Relaxed point defects in SiAs4Te7 (P-3m1)

Each is one defect in a periodic cell, named by the atoms that it adds and removes. Nearby atoms may have rearranged, and its site needn't be the most stable one. Unless it was free, the lattice is the bulk crystal's, which may come from another functional.

As in place of one Te atom (As29Si7Te48, charge -1), relaxed in r2SCAN+rVV10:
84
Lattice="8.1087 7.0223 0 10.1359 -3.5112 0 -4.0543 0 -23.082" pbc="T T T"
Te 4.051 -2.344 -21.463
Te -2.03 1.171 -21.46
Te 2.023 1.164 -21.46
Te 6.079 1.167 -21.464
Te 10.136 1.169 -21.462
Te 4.053 4.673 -21.462
Te 8.103 4.678 -21.466
As 2.052 -1.159 -19.572
As 6.099 -1.161 -19.568
As 8.126 2.349 -19.577
As 0.014 2.351 -19.573
As 4.073 2.356 -19.569
As 12.179 2.352 -19.567
As 6.097 5.865 -19.565
Te -0.008 -0.032 -17.996
Te 4.039 -0.038 -17.995
Te 8.097 -0.025 -18.001
Te 2.019 3.48 -17.992
Te 6.071 3.476 -17.994
Te 10.126 3.476 -17.998
Te 14.185 3.478 -17.993
Te 8.122 -2.304 -14.956
Te 12.188 4.688 -14.961
Te 2.019 1.199 -14.934
Te 6.072 1.182 -14.944
Te 10.151 1.208 -14.945
Te 4.072 4.7 -14.946
Te 8.122 4.707 -14.924
As 6.076 -1.173 -13.439
As 10.091 -1.175 -13.382
As 4.063 2.319 -13.378
As 12.166 2.368 -13.395
As 1.955 -1.136 -13.289
As 8.165 2.373 -13.293
As 6.074 5.766 -13.277
Te 0.009 -0.007 -11.565
Te 6.09 3.523 -11.576
Te 10.117 3.509 -11.572
Te 4.052 0.007 -11.539
Te 8.11 0.007 -11.536
Te 12.164 0.002 -11.523
Te 14.189 3.501 -11.54
As 2.042 1.179 -9.762
As 4.064 4.698 -9.756
As 10.152 1.165 -9.75
As 8.129 4.69 -9.727
As 7.96 -2.238 -9.601
As 6.082 1 -9.572
As 12.343 4.779 -9.604
As 6.079 -1.188 -8.214
Te 2.045 -1.182 -8.145
Te 10.099 -1.174 -8.139
Te 4.036 2.278 -8.135
Te 8.098 2.295 -8.133
Te 12.192 2.336 -8.144
Te 6.056 5.859 -8.146
Te 0.011 0.033 -5.086
Te 4.086 0.022 -5.094
Te 8.1 0.024 -5.091
Te 12.173 0.034 -5.089
Te 6.093 3.55 -5.08
Te 10.145 3.544 -5.081
Te 14.198 3.573 -5.098
As 8.086 -2.35 -3.519
As 2.013 1.155 -3.529
As 6.062 1.161 -3.516
As 10.112 1.157 -3.527
As 14.17 1.166 -3.526
As 8.09 4.674 -3.512
As 12.148 4.671 -3.517
Te 12.162 2.349 -1.65
Te 6.082 -1.162 -1.643
Te 10.144 -1.166 -1.645
Te 8.113 2.347 -1.644
Te 16.22 2.346 -1.639
Te 4.058 2.352 -1.648
Te 10.138 5.861 -1.644
Si 4.051 0.002 -0.01
Si 8.107 0.002 -0.014
Si 12.163 0.004 -0.013
Si 6.082 3.509 -0.015
Si 10.139 3.514 -0.013
Si 14.186 3.515 -0.01
Si 8.108 7.021 -0.018

Te in place of one Si atom (As28Si6Te50, charge +2), relaxed in r2SCAN+rVV10:
84
Lattice="8.1087 7.0223 0 10.1359 -3.5112 0 -4.0543 0 -23.082" pbc="T T T"
Si 10.094 3.512 -23.072
Te 6.08 1.145 -21.464
Te 2.006 1.155 -21.455
Te 10.139 1.167 -21.467
Te 3.93 -2.26 -21.367
Te -1.923 1.225 -21.401
Te 4.057 4.536 -21.375
Te 8.098 4.676 -21.45
As 8.128 2.349 -19.578
As 12.185 2.362 -19.553
As 1.976 -1.171 -19.477
As 6.091 -1.169 -19.525
As 4.107 2.295 -19.507
As 0.056 2.367 -19.454
As 6.093 5.866 -19.53
Te 8.085 -0.018 -17.964
Te 2.081 3.498 -17.958
Te 6.09 3.48 -17.987
Te 10.108 3.473 -17.983
Te 14.163 3.47 -17.982
Te 4.051 -0.092 -17.937
Te -0.071 -0.007 -17.909
Te 8.106 -2.316 -14.944
Te 2.04 1.192 -14.942
Te 6.085 1.199 -14.937
Te 10.146 1.182 -14.941
Te 4.073 4.702 -14.934
Te 8.123 4.7 -14.938
Te 12.165 4.699 -14.937
As 2.019 -1.181 -13.355
As 6.069 -1.17 -13.363
As 10.123 -1.174 -13.365
As 4.046 2.343 -13.359
As 8.097 2.337 -13.362
As 12.152 2.332 -13.355
As 6.07 5.85 -13.359
Te 14.188 3.514 -11.551
Te 0.002 -0.002 -11.53
Te 4.055 -0.004 -11.536
Te 8.107 -0.002 -11.54
Te 2.027 3.511 -11.541
Te 6.084 3.512 -11.542
Te 10.137 3.514 -11.546
As 8.12 -2.34 -9.723
As 2.039 1.18 -9.73
As 6.092 1.174 -9.72
As 10.144 1.169 -9.725
As 4.065 4.691 -9.719
As 8.124 4.683 -9.725
As 12.171 4.691 -9.729
Te 10.118 -1.19 -8.152
Te 2.024 -1.188 -8.149
Te 6.066 -1.188 -8.144
Te 4.045 2.332 -8.146
Te 8.105 2.311 -8.148
Te 12.151 2.318 -8.139
Te 6.086 5.826 -8.142
Te 14.26 3.516 -5.195
Te 10.14 3.601 -5.164
Te 0.026 0.041 -5.124
Te 4.085 0.038 -5.116
Te 8.096 0.032 -5.111
Te 12.116 0.01 -5.146
Te 6.106 3.526 -5.127
As 14.136 1.142 -3.65
As 8.101 -2.352 -3.577
As 2.008 1.148 -3.552
As 10.081 1.224 -3.608
As 8.093 4.683 -3.571
As 12.221 4.687 -3.637
As 6.061 1.162 -3.511
Te 6.089 -1.161 -1.657
Te 10.132 -1.022 -1.734
Te 16.114 2.285 -1.703
Te 12.182 2.355 -1.652
Te 10.263 5.77 -1.741
Te 4.052 2.348 -1.644
Te 8.112 2.363 -1.648
Te 0.006 0.004 -0.018
Si 4.09 0.003 -0.035
Si 12.198 0.049 -0.02
Si 8.085 0.05 -0.014
Si 6.048 3.468 -0.004
Si 10.161 3.457 -0.009

Te in place of one Si atom (As28Si6Te50, charge -2), loosely relaxed in r2SCAN+rVV10:
84
Lattice="8.1087 7.0223 0 10.1359 -3.5112 0 -4.0543 0 -23.082" pbc="T T T"
Si 3.971 0.069 -23.079
Si 10.068 3.444 -23.067
Si 2.001 3.447 -23.036
Te 2.008 1.148 -21.472
Te 10.112 1.157 -21.466
Te 6.073 1.137 -21.449
Te -1.938 1.166 -21.364
Te 8.08 4.673 -21.423
Te 3.901 -2.291 -21.229
Te 4.023 4.5 -21.235
As 5.978 -1.223 -19.48
As 12.189 2.279 -19.545
As 4.05 2.406 -19.526
As 8.067 2.352 -19.534
As 6.108 5.864 -19.53
As 2.108 -1.314 -19.44
As -0.094 2.293 -19.27
Te 14.13 3.41 -17.994
Te 4.038 -0.192 -17.851
Te 8.055 0.016 -17.918
Te 2.035 3.395 -17.858
Te 6.06 3.4 -17.905
Te 10.068 3.422 -17.944
Te -0.198 0.011 -17.811
Te 8.08 -2.303 -14.967
Te 2.049 1.187 -14.993
Te 6.078 1.183 -14.96
Te 10.157 1.204 -14.963
Te 8.112 4.712 -14.966
Te 12.182 4.671 -14.959
Te 4.066 4.719 -14.95
As 2.026 -1.169 -13.38
As 6.071 -1.183 -13.367
As 10.127 -1.186 -13.395
As 4.049 2.34 -13.357
As 8.103 2.334 -13.402
As 6.057 5.84 -13.371
As 12.143 2.347 -13.318
Te 0.013 0.007 -11.554
Te 4.055 0.002 -11.54
Te 8.118 -0.006 -11.541
Te 2.027 3.511 -11.542
Te 6.072 3.516 -11.544
Te 10.134 3.509 -11.543
Te 14.176 3.504 -11.53
As 2.047 1.164 -9.766
As 8.133 -2.33 -9.713
As 6.087 1.176 -9.682
As 10.14 1.17 -9.729
As 4.061 4.694 -9.69
As 8.118 4.693 -9.716
As 12.162 4.679 -9.703
Te 2.008 -1.159 -8.127
Te 6.077 -1.202 -8.122
Te 10.122 -1.208 -8.135
Te 4.032 2.305 -8.123
Te 8.111 2.328 -8.126
Te 12.14 2.323 -8.094
Te 6.108 5.813 -8.12
Te 14.382 3.497 -5.278
Te 8.123 0.111 -5.189
Te 12.151 0.112 -5.234
Te 6.129 3.49 -5.172
Te 10.145 3.701 -5.242
Te 0.059 0.095 -5.098
Te 4.116 0.085 -5.148
As 14.278 1.213 -3.817
As 8.077 -2.359 -3.557
As 10.133 1.1 -3.563
As 6.117 1.154 -3.552
As 8.205 4.728 -3.607
As 12.075 4.821 -3.646
As 1.996 1.227 -3.543
Te 10.282 5.799 -1.856
Te 10.164 -0.995 -1.848
Te 6.106 -1.163 -1.664
Te 16.123 2.341 -1.724
Te 4.073 2.351 -1.62
Te 8.112 2.371 -1.636
Te 12.177 2.36 -1.614
Si 4.115 0.064 -0.02
Si 12.184 0.06 -0.049
Si 10.215 3.439 -0.006
Te 8.105 7.018 -0.002

Te in place of one As atom (As27Si7Te50, charge +1), relaxed in r2SCAN+rVV10:
84
Lattice="8.1087 7.0223 0 10.1359 -3.5112 0 -4.0543 0 -23.082" pbc="T T T"
Si 2.036 3.507 -23.079
Te 4.005 -2.367 -21.474
Te -1.987 1.121 -21.478
Te 2.023 1.165 -21.463
Te 6.075 1.233 -21.485
Te 10.132 1.158 -21.462
Te 4.048 4.673 -21.459
Te 8.11 4.678 -21.462
Te 6.101 -1.162 -19.625
As 12.174 2.329 -19.567
As 4.058 2.363 -19.558
As 8.163 2.378 -19.573
As 2.007 -1.141 -19.549
As 0.034 2.353 -19.549
As 6.095 5.815 -19.549
Te -0.034 -0.049 -17.981
Te 2.011 3.483 -17.993
Te 6.088 3.453 -17.989
Te 10.134 3.495 -17.994
Te 8.231 0.045 -17.902
Te 3.904 0.058 -17.897
Te 14.177 3.299 -17.898
Te 8.115 -2.32 -14.944
Te 2.024 1.198 -14.923
Te 6.086 1.185 -14.943
Te 10.158 1.194 -14.929
Te 4.067 4.686 -14.93
Te 8.121 4.698 -14.946
Te 12.179 4.698 -14.945
As 2.019 -1.182 -13.364
As 6.072 -1.177 -13.359
As 10.112 -1.17 -13.353
As 4.045 2.323 -13.352
As 8.094 2.336 -13.361
As 12.163 2.338 -13.355
As 6.076 5.844 -13.363
Te 0.004 -0.003 -11.538
Te 4.056 -0.006 -11.537
Te 8.108 0.002 -11.536
Te 2.028 3.509 -11.535
Te 6.084 3.507 -11.54
Te 10.136 3.509 -11.54
Te 14.193 3.508 -11.541
As 8.126 -2.336 -9.726
As 2.037 1.175 -9.722
As 6.09 1.178 -9.714
As 10.152 1.173 -9.719
As 4.067 4.685 -9.716
As 8.12 4.685 -9.716
As 12.177 4.684 -9.718
Te 2.019 -1.194 -8.137
Te 6.079 -1.195 -8.139
Te 10.126 -1.198 -8.136
Te 4.045 2.318 -8.134
Te 8.101 2.319 -8.133
Te 12.158 2.315 -8.134
Te 6.077 5.833 -8.136
Te 0.027 0.024 -5.099
Te 4.065 0.033 -5.09
Te 8.114 0.023 -5.107
Te 12.163 0.037 -5.104
Te 6.084 3.547 -5.094
Te 10.146 3.545 -5.102
Te 14.203 3.549 -5.101
As 12.15 4.672 -3.553
As 8.113 -2.361 -3.539
As 2.01 1.176 -3.521
As 6.057 1.158 -3.539
As 10.099 1.151 -3.543
As 14.175 1.158 -3.545
As 8.093 4.677 -3.531
Te 6.083 -1.162 -1.638
Te 10.141 -1.163 -1.625
Te 4.064 2.339 -1.636
Te 8.117 2.348 -1.626
Te 12.159 2.342 -1.629
Te 16.216 2.34 -1.637
Te 10.139 5.862 -1.637
Si 4.091 -0.003 -0.041
Si 8.099 0.009 -0.02
Si 12.168 -0.004 -0.009
Si 10.13 3.543 -0.039
Si 14.16 3.478 -0.036
Si 8.099 7.013 -0.018

Te in place of one As atom (As27Si7Te50, charge -1), relaxed in r2SCAN+rVV10:
84
Lattice="8.1087 7.0223 0 10.1359 -3.5112 0 -4.0543 0 -23.082" pbc="T T T"
Te 6.067 1.293 -21.579
Te 4.03 -2.309 -21.51
Te -2.038 1.18 -21.519
Te 2.026 1.212 -21.487
Te 10.138 1.182 -21.52
Te 4.057 4.714 -21.498
Te 8.118 4.716 -21.486
As 1.953 -1.136 -19.67
As 4.038 2.349 -19.704
As -0.006 2.354 -19.556
As 8.134 2.424 -19.61
As 12.166 2.287 -19.516
As 6.025 5.825 -19.546
Te 6.082 -1.17 -19.432
Te 1.998 3.486 -18.058
Te 6.129 3.484 -18.084
Te -0.027 -0.017 -18.027
Te 3.957 0.086 -17.966
Te 10.125 3.519 -18.032
Te 8.218 0.081 -17.909
Te 14.16 2.874 -17.685
Te 12.201 4.69 -14.963
Te 8.118 -2.327 -14.934
Te 2.05 1.197 -14.885
Te 6.088 1.183 -14.889
Te 10.179 1.181 -14.887
Te 4.095 4.593 -14.854
Te 8.13 4.699 -14.911
As 6.08 -1.205 -13.356
As 2.028 -1.214 -13.343
As 10.122 -1.207 -13.328
As 8.113 2.301 -13.309
As 12.17 2.307 -13.304
As 6.077 5.807 -13.31
As 4.067 2.284 -13.241
Te 0.026 -0.012 -11.499
Te 4.063 -0.048 -11.465
Te 8.113 -0.014 -11.506
Te 2.04 3.492 -11.491
Te 6.101 3.486 -11.493
Te 10.156 3.505 -11.518
Te 14.213 3.505 -11.498
As 8.131 -2.364 -9.664
As 10.142 1.148 -9.689
As 2.048 1.155 -9.69
As 6.081 1.162 -9.687
As 4.062 4.666 -9.68
As 8.147 4.659 -9.653
As 12.193 4.668 -9.669
Te 6.084 -1.232 -8.066
Te 10.14 -1.18 -8.109
Te 4.068 2.323 -8.1
Te 8.11 2.304 -8.11
Te 12.165 2.294 -8.096
Te 6.098 5.816 -8.094
Te 10.139 5.787 -8.064
Te 0.035 0.125 -5.197
Te 4.037 0.092 -5.172
Te 8.103 0.067 -5.133
Te 12.177 0.082 -5.12
Te 6.117 3.568 -5.096
Te 10.149 3.585 -5.114
Te 14.202 3.586 -5.132
As 8.119 -2.331 -3.636
As 6.022 1.135 -3.572
As 1.995 1.153 -3.607
As 10.111 1.206 -3.557
As 14.15 1.185 -3.552
As 8.056 4.607 -3.496
As 12.134 4.645 -3.498
Te 6.085 -1.128 -1.677
Te 10.136 -1.132 -1.654
Te 4.067 2.381 -1.664
Te 8.108 2.389 -1.706
Te 12.157 2.376 -1.702
Te 16.229 2.378 -1.678
Te 10.151 5.921 -1.689
Si 4.032 0.009 -0.103
Si 10.059 3.474 -0.075
Si 6.027 3.568 -0.061
Si 10.14 -3.465 -0.045
Si 8.121 -0.012 -0.027
Si 12.16 -0.01 -0.028
Si 14.189 3.532 -0.035

As in place of one Si atom (As65Si15Te112, charge +1), relaxed in r2SCAN+rVV10:
192
Lattice="16.2174 0 0 8.1087 14.0447 0 0 0 23.082" pbc="T T T"
Te 2.052 1.186 1.635
Te 6.081 1.169 1.631
Te 10.128 1.17 1.63
Te 14.156 1.19 1.644
Te 4.052 4.684 1.63
Te 8.104 4.681 1.626
Te 12.156 4.682 1.629
Te 16.213 4.685 1.629
Te 6.076 8.189 1.628
Te 10.131 8.189 1.629
Te 14.183 8.191 1.629
Te 18.239 8.193 1.627
Te 8.107 11.667 1.647
Te 12.163 11.701 1.629
Te 16.212 11.703 1.628
Te 20.265 11.704 1.626
As 8.128 2.353 3.52
As 12.154 2.37 3.549
As 16.235 2.366 3.527
As 6.1 5.881 3.522
As 10.154 5.869 3.525
As 14.21 5.872 3.515
As 18.262 5.877 3.517
As 8.127 9.358 3.545
As 12.184 9.382 3.515
As 16.234 9.38 3.519
As 20.281 9.384 3.513
As 10.159 12.893 3.527
As 14.211 12.89 3.52
As 18.259 12.886 3.516
As 22.314 12.89 3.528
As 4.108 2.381 3.558
Te 6.087 3.515 5.116
Te 10.121 3.515 5.116
Te 14.184 3.504 5.096
Te 18.238 3.509 5.098
Te 8.104 7.006 5.117
Te 12.154 7.016 5.094
Te 16.21 7.017 5.094
Te 20.27 7.027 5.097
Te 10.128 10.531 5.095
Te 14.184 10.527 5.095
Te 18.236 10.528 5.097
Te 22.291 10.532 5.095
Te 12.159 14.039 5.101
Te 16.217 14.04 5.1
Te 20.266 14.038 5.097
Te 24.321 14.042 5.096
Te 2.032 1.178 8.116
Te 6.087 1.176 8.118
Te 10.142 1.178 8.117
Te 14.196 1.179 8.118
Te 4.06 4.69 8.118
Te 8.114 4.688 8.119
Te 12.17 4.689 8.121
Te 16.223 4.69 8.119
Te 6.087 8.202 8.118
Te 10.142 8.202 8.12
Te 14.196 8.2 8.12
Te 18.25 8.202 8.119
Te 8.115 11.712 8.118
Te 12.168 11.712 8.118
Te 16.223 11.711 8.119
Te 20.277 11.711 8.119
As 4.059 2.344 9.706
As 8.115 2.344 9.708
As 12.172 2.347 9.707
As 16.224 2.346 9.707
As 6.086 5.858 9.708
As 10.145 5.858 9.712
As 14.199 5.858 9.708
As 18.251 5.858 9.707
As 8.117 9.37 9.708
As 12.172 9.37 9.708
As 16.224 9.369 9.708
As 20.279 9.369 9.708
As 10.142 12.88 9.707
As 14.196 12.879 9.707
As 18.253 12.88 9.707
As 22.307 12.88 9.708
Te -0.001 -0.001 11.54
Te 4.054 0 11.539
Te 8.108 0 11.54
Te 12.162 -0.001 11.542
Te 2.027 3.51 11.539
Te 6.082 3.511 11.538
Te 10.134 3.511 11.538
Te 14.19 3.51 11.54
Te 4.054 7.022 11.54
Te 8.108 7.021 11.539
Te 12.163 7.022 11.54
Te 16.217 7.023 11.541
Te 6.08 10.533 11.542
Te 10.134 10.534 11.54
Te 14.19 10.533 11.541
Te 18.243 10.533 11.542
As 2.018 1.163 13.373
As 6.072 1.164 13.373
As 10.128 1.165 13.374
As 14.183 1.164 13.374
As 4.045 4.675 13.372
As 8.101 4.675 13.373
As 12.153 4.673 13.373
As 16.207 4.674 13.373
As 6.074 8.186 13.374
As 10.125 8.186 13.372
As 14.18 8.186 13.368
As 18.239 8.186 13.372
As 8.1 11.698 13.375
As 12.153 11.697 13.373
As 16.21 11.701 13.371
As 20.267 11.699 13.374
Te 4.048 2.333 14.961
Te 8.101 2.332 14.961
Te 12.156 2.331 14.962
Te 16.211 2.332 14.963
Te 6.075 5.842 14.962
Te 10.13 5.844 14.961
Te 14.182 5.843 14.96
Te 18.238 5.841 14.963
Te 8.103 9.354 14.962
Te 12.155 9.354 14.96
Te 16.212 9.356 14.961
Te 20.266 9.354 14.962
Te 10.13 12.864 14.963
Te 14.183 12.866 14.962
Te 18.238 12.866 14.962
Te 22.292 12.866 14.965
Te 0.004 0.003 17.976
Te 4.057 0.007 17.976
Te 8.106 0.003 17.978
Te 12.166 0.006 17.974
Te 2.033 3.511 17.977
Te 6.088 3.517 17.975
Te 10.139 3.517 17.979
Te 14.196 3.513 17.978
Te 4.055 7.022 17.976
Te 8.113 7.026 17.978
Te 12.17 7.027 17.982
Te 16.22 7.042 17.955
Te 6.085 10.536 17.975
Te 10.138 10.54 17.978
Te 14.204 10.528 17.958
Te 18.238 10.531 17.954
As 2.01 1.149 19.545
As 14.167 1.157 19.544
As 16.201 4.691 19.521
As 8.084 11.679 19.545
As 12.169 11.67 19.52
As 20.213 11.666 19.514
As 6.062 1.159 19.558
As 10.111 1.155 19.554
As 4.039 4.659 19.558
As 8.087 4.664 19.553
As 12.137 4.663 19.559
As 6.061 8.167 19.556
As 10.111 8.172 19.558
As 14.169 8.171 19.551
As 18.226 8.169 19.551
As 16.191 11.691 19.553
Te 4.057 2.339 21.448
Te 8.109 2.339 21.444
Te 12.162 2.341 21.443
Te 16.217 2.378 21.424
Te 6.082 5.852 21.444
Te 10.139 5.851 21.442
Te 14.192 5.854 21.442
Te 18.247 5.856 21.443
Te 8.11 9.361 21.444
Te 12.168 9.361 21.441
Te 16.22 9.362 21.447
Te 20.271 9.36 21.442
Te 10.171 12.855 21.428
Te 14.196 12.874 21.444
Te 18.243 12.872 21.441
Te 22.275 12.858 21.439
As 0.001 0.003 23.071
Si 4.06 -0.001 23.078
Si 8.107 -0.001 23.077
Si 12.151 0 23.077
Si 2.033 3.522 23.079
Si 6.08 3.511 23.077
Si 10.132 3.512 23.075
Si 14.181 3.522 23.077
Si 8.106 7.019 23.075
Si 12.162 7.021 23.075
Si 16.214 7.025 23.077
Si 20.27 7.024 23.077
Si 10.143 10.517 23.078
Si 14.191 10.531 23.077
Si 18.241 10.533 23.077
Si 22.29 10.528 23.075
